Relaxed structures: Im-3m Fe(111) on Fd-3m Si(111)

1 cell of Fe(111) on 1 of Si(111), with [01-1] along [10-1]; the film is strained by −4.9% and −4.9% in the plane and +5.4% along its normal. The learned potential PET-MAD placed the film on the substrate, for up to three pairs of terminations. DFT then relaxed up to 6 Å on each side of the interface, with the rest of the substrate held and the rest of the film rigid, and the same atoms of each slab alone.

The strained slab of Im-3m Fe(111) alone (Fe14), relaxed in r2SCAN+rVV10:
14
Lattice="3.8403 0 0 -1.9202 3.3258 0 0 0 25.6" pbc="T T F"
Fe 1.915 3.325 7.282
Fe 1.915 1.108 8.164
Fe -0.007 2.218 8.864
Fe 3.832 0.001 9.824
Fe 1.911 1.111 10.677
Fe -0.01 2.22 11.531
Fe 3.828 0.003 12.406
Fe 1.906 1.113 13.234
Fe -0.014 2.222 14.103
Fe 3.826 0.005 14.971
Fe 1.906 1.113 15.839
Fe -0.014 2.222 16.708
Fe 3.826 0.005 17.576
Fe 1.906 1.113 18.445
